Relaxed structures from a DFT study of the recoil ejection of S from the surface of a monolayer of MoS2, with one top S in 16 missing

They can include metastable forms, forms that only their symmetry keeps from distorting, and reference structures, such as a clean host or a free molecule. Many lattices were held, and may come from another functional. Learned potentials proposed many of the starting structures, and made any amorphous part.

A slab (16 Mo and 31 S atoms), relaxed in r2SCAN:
47
Lattice="12.6927 0 0 -6.3464 10.9922 0 0 0 17.2" pbc="T T F"
S 1.586 0.915 2.049
S 11.075 0.915 2.047
S 4.768 6.426 2.047
S 7.893 6.426 2.047
S -3.198 9.202 2.048
S 3.165 9.201 2.047
S 6.331 9.179 1.996
S 4.746 0.936 2.096
S 7.914 0.936 2.096
S -0.016 3.68 2.072
S 3.167 3.676 2.087
S 6.33 3.679 2.095
S 9.494 3.677 2.086
S -1.604 6.432 2.071
S 1.573 6.432 2.071
S -0.016 9.19 2.086
Mo -0.016 1.819 3.606
Mo 3.152 1.84 3.643
Mo 9.51 1.84 3.641
Mo -1.608 4.595 3.631
Mo 1.576 4.595 3.631
Mo 4.75 4.608 3.642
Mo 7.911 4.609 3.642
Mo -3.216 7.362 3.604
Mo -0.016 7.353 3.631
Mo 3.184 7.362 3.605
Mo 6.33 7.403 3.567
Mo -4.826 10.066 3.568
Mo -1.614 10.095 3.642
Mo 1.583 10.095 3.641
Mo 4.793 10.066 3.567
Mo 6.331 1.851 3.66
S 1.526 0.865 5.164
S 4.732 0.928 5.209
S 7.929 0.928 5.208
S 11.134 0.865 5.164
S -0.016 3.659 5.173
S 3.153 3.686 5.199
S 6.33 3.697 5.208
S 9.507 3.685 5.198
S -1.622 6.442 5.172
S 1.591 6.442 5.172
S 4.781 6.503 5.163
S 7.879 6.504 5.163
S -3.271 9.174 5.163
S -0.016 9.174 5.198
S 3.24 9.174 5.163
